Relaxed surfaces of Sc3Sb2S (P-3m1)

Miller indices refer to the conventional cell with roughly a = 4.0 Å, c = 9.9 Å. A slab's termination, or an adsorbate's site, needn't be the most stable one. Unless it was free, the lattice is the bulk crystal's, which may come from another functional.

A (10-12) slab (3 S, 6 Sb and 9 Sc atoms), relaxed in RPBE:
18
Lattice="4.0197 0 0 0 12.2263 0 0 0 20.8971" pbc="T T F"
Sb 2.01 6.13 7.323
Sb 2.01 10.483 7.293
Sc 0 8.319 7.509
S 2.01 2.147 7.756
Sc 0 4.019 7.801
Sc 0 0.294 7.925
Sb 0 8.405 10.316
S 0 0.166 10.449
Sc 2.01 6.279 10.449
Sc 2.01 10.577 10.419
Sc 2.01 1.981 10.479
Sb 0 4.153 10.582
Sc 0 0.038 12.972
Sc 0 8.539 13.096
S 2.01 10.411 13.141
Sc 0 4.239 13.388
Sb 2.01 2.075 13.604
Sb 2.01 6.428 13.574

A (10-12) slab with N added as an adsorbate (1 N, 6 S, 12 Sb and 18 Sc atoms), relaxed in RPBE with the first 24 atoms held:
37
Lattice="8.0395 0 0 0 12.2263 0 0 0 20.8971" pbc="T T F"
Sb 2.01 10.483 6.043
Sb 6.03 10.483 6.043
Sb 2.01 6.13 6.073
Sb 6.03 6.13 6.073
Sc 0 8.319 6.259
Sc 4.02 8.319 6.259
S 2.01 2.147 6.506
S 6.03 2.147 6.506
Sc 0 4.019 6.551
Sc 4.02 4.019 6.551
Sc 0 0.294 6.675
Sc 4.02 0.294 6.675
Sb 0 8.405 9.066
Sb 4.02 8.405 9.066
S 0 0.166 9.199
S 4.02 0.166 9.199
Sc 2.01 1.981 9.229
Sc 6.03 1.981 9.229
Sc 2.01 6.279 9.199
Sc 6.03 6.279 9.199
Sc 2.01 10.577 9.169
Sc 6.03 10.577 9.169
Sb 0 4.153 9.332
Sb 4.02 4.153 9.332
Sc 4.198 0.023 11.708
Sc 7.861 0.023 11.708
Sc 4.074 8.564 11.85
Sc 7.985 8.564 11.85
S 2.01 10.472 11.828
S 6.03 10.405 11.909
Sb 2.01 6.662 12.211
Sb 6.03 2.177 12.337
Sc 0.253 4.271 12.261
Sc 3.767 4.271 12.261
Sb 6.03 6.43 12.313
Sb 2.01 1.653 12.492
N 2.01 3.682 13.032

A (10-12) slab with N added as an adsorbate (1 N, 6 S, 12 Sb and 18 Sc atoms), relaxed in RPBE with the first 24 atoms held:
37
Lattice="8.0395 0 0 0 12.2263 0 0 0 20.8971" pbc="T T F"
Sb 2.01 10.483 6.043
Sb 6.03 10.483 6.043
Sb 2.01 6.13 6.073
Sb 6.03 6.13 6.073
Sc 0 8.319 6.259
Sc 4.02 8.319 6.259
S 2.01 2.147 6.506
S 6.03 2.147 6.506
Sc 0 4.019 6.551
Sc 4.02 4.019 6.551
Sc 0 0.294 6.675
Sc 4.02 0.294 6.675
Sb 0 8.405 9.066
Sb 4.02 8.405 9.066
S 0 0.166 9.199
S 4.02 0.166 9.199
Sc 2.01 1.981 9.229
Sc 6.03 1.981 9.229
Sc 2.01 6.279 9.199
Sc 6.03 6.279 9.199
Sc 2.01 10.577 9.169
Sc 6.03 10.577 9.169
Sb 0 4.153 9.332
Sb 4.02 4.153 9.332
Sc 4.02 0.123 11.732
Sc 0 12.184 11.71
Sc 4.021 8.791 11.814
Sc 8.038 8.256 11.944
S 2.01 10.442 11.895
S 6.029 10.442 11.895
Sc 4.019 3.927 12.128
Sc 0 4.513 12.202
Sb 2.38 6.408 12.334
Sb 5.659 6.406 12.333
Sb 1.9 2.046 12.357
Sb 6.138 2.045 12.357
N 0.004 6.455 12.778

A (10-12) slab with N added as an adsorbate (1 N, 6 S, 12 Sb and 18 Sc atoms), relaxed in RPBE with the first 24 atoms held:
37
Lattice="8.0395 0 0 0 12.2263 0 0 0 20.8971" pbc="T T F"
Sb 2.01 10.483 6.043
Sb 6.03 10.483 6.043
Sb 2.01 6.13 6.073
Sb 6.03 6.13 6.073
Sc 0 8.319 6.259
Sc 4.02 8.319 6.259
S 2.01 2.147 6.506
S 6.03 2.147 6.506
Sc 0 4.019 6.551
Sc 4.02 4.019 6.551
Sc 0 0.294 6.675
Sc 4.02 0.294 6.675
Sb 0 8.405 9.066
Sb 4.02 8.405 9.066
S 0 0.166 9.199
S 4.02 0.166 9.199
Sc 2.01 1.981 9.229
Sc 6.03 1.981 9.229
Sc 2.01 6.279 9.199
Sc 6.03 6.279 9.199
Sc 2.01 10.577 9.169
Sc 6.03 10.577 9.169
Sb 0 4.153 9.332
Sb 4.02 4.153 9.332
Sc 4.02 0.086 11.73
S 2.233 10.415 11.716
S 5.806 10.415 11.716
Sc 4.02 8.492 11.853
Sc 0 4.229 12.163
Sc 4.02 4.171 12.179
Sb 2.031 6.363 12.319
Sb 6.009 6.363 12.319
Sb 1.962 2.041 12.359
Sb 6.077 2.041 12.359
Sc 0 8.706 12.402
Sc 0 11.752 12.692
N 0 10.144 13.641

A (10-12) slab (6 S, 12 Sb and 18 Sc atoms), relaxed in RPBE with the first 24 atoms held:
36
Lattice="8.0395 0 0 0 12.2263 0 0 0 20.8971" pbc="T T F"
Sb 2.01 10.483 6.043
Sb 6.03 10.483 6.043
Sb 2.01 6.13 6.073
Sb 6.03 6.13 6.073
Sc 0 8.319 6.259
Sc 4.02 8.319 6.259
S 2.01 2.147 6.506
S 6.03 2.147 6.506
Sc 0 4.019 6.551
Sc 4.02 4.019 6.551
Sc 0 0.294 6.675
Sc 4.02 0.294 6.675
Sb 0 8.405 9.066
Sb 4.02 8.405 9.066
S 0 0.166 9.199
S 4.02 0.166 9.199
Sc 2.01 1.981 9.229
Sc 6.03 1.981 9.229
Sc 2.01 6.279 9.199
Sc 6.03 6.279 9.199
Sc 2.01 10.577 9.169
Sc 6.03 10.577 9.169
Sb 0 4.153 9.332
Sb 4.02 4.153 9.332
Sc 4.026 0.046 11.717
Sc 8.033 0.046 11.717
Sc 4.022 8.547 11.845
Sc 8.037 8.547 11.845
S 2.01 10.418 11.887
S 6.03 10.42 11.89
Sc 0.001 4.244 12.137
Sc 4.019 4.244 12.137
Sb 2.01 2.077 12.347
Sb 2.01 6.438 12.325
Sb 6.03 6.43 12.319
Sb 6.03 2.086 12.357

A (10-12) slab (5 S, 10 Sb and 15 Sc atoms), relaxed in r2SCAN:
30
Lattice="3.9811 0 0 0 12.0756 0 0 0 26.483" pbc="T T F"
Sb 1.991 6.038 7.25
Sb 1.991 10.309 7.408
Sc 0 8.184 7.612
S 1.991 2.062 7.711
Sc 0 3.934 7.678
Sc 0 0.233 7.965
Sc 1.991 6.183 10.295
Sc 1.991 1.933 10.398
Sb 0 4.075 10.413
Sb 0 8.283 10.424
S 0 0.114 10.502
Sc 1.991 10.391 10.498
Sc 0 4.201 13.241
Sb 1.991 6.309 13.201
S 1.991 10.238 13.241
Sc 0 12.05 13.151
Sb 1.991 2.092 13.281
Sc 0 8.427 13.332
S 0 8.287 15.981
Sc 1.991 10.086 15.985
Sb 0 0.118 16.059
Sb 0 4.326 16.07
Sc 1.991 6.468 16.085
Sc 1.991 2.218 16.188
Sc 0 8.168 18.518
Sc 0 4.467 18.805
S 1.991 6.34 18.772
Sc 0 0.217 18.871
Sb 1.991 10.167 19.075
Sb 1.991 2.363 19.233

A (10-13) slab (10 S, 20 Sb and 30 Sc atoms), relaxed in r2SCAN:
60
Lattice="7.9622 0 0 1.9906 14.3267 0 0 0 26.8282" pbc="T T F"
S 7.964 3.757 7.531
Sb 3.983 7.385 7.848
Sc 1.73 5.544 7.91
Sc 6.233 5.54 7.909
Sb 7.96 7.7 7.853
Sc 2.064 9.538 8.675
Sc 5.899 9.545 8.676
Sb 3.976 11.642 8.856
Sb 7.968 11.574 8.881
Sc 1.967 13.408 9.886
Sc 5.995 13.375 9.889
S 2.004 0.874 9.985
S 5.957 0.879 9.982
Sc 7.967 2.78 9.995
Sc 3.976 2.534 10.439
Sb 2.049 4.771 10.552
Sb 5.914 4.768 10.551
Sc 3.982 6.91 10.92
Sc 7.962 6.915 10.853
Sb 1.989 8.946 11.404
Sb 5.974 8.947 11.402
Sc 3.981 10.991 11.913
Sc 7.963 11.01 11.912
S 5.969 12.75 12.346
S 1.992 12.757 12.337
Sc 1.978 0.236 12.587
Sc 5.982 0.235 12.592
Sb 7.962 2.319 12.976
Sb 3.981 2.286 13.174
Sc 1.991 4.37 13.414
Sc 5.972 4.37 13.414
Sb 7.963 6.455 13.654
Sb 3.982 6.421 13.852
Sc 2.003 8.504 14.241
Sc 5.961 8.506 14.237
S 3.979 10.31 14.491
S 7.965 10.318 14.483
Sc 1.991 12.077 14.915
Sc 5.971 12.057 14.916
Sb 3.983 14.121 15.424
Sb 7.96 14.12 15.426
Sc 7.961 1.831 15.908
Sc 3.982 1.825 15.975
Sb 1.932 3.97 16.276
Sb 6.03 3.973 16.277
Sc 7.967 6.206 16.389
Sc 3.976 5.961 16.834
S 1.977 7.867 16.843
S 5.987 7.862 16.847
Sc 4.005 9.659 16.942
Sc 7.939 9.693 16.939
Sb 5.966 11.493 17.947
Sb 1.996 11.425 17.972
Sc 3.908 13.529 18.153
Sc 8.035 13.522 18.152
Sc 2.251 3.196 18.918
Sc 5.711 3.201 18.919
Sb 3.984 1.041 18.975
Sb 7.961 1.355 18.98
S 3.979 4.984 19.298
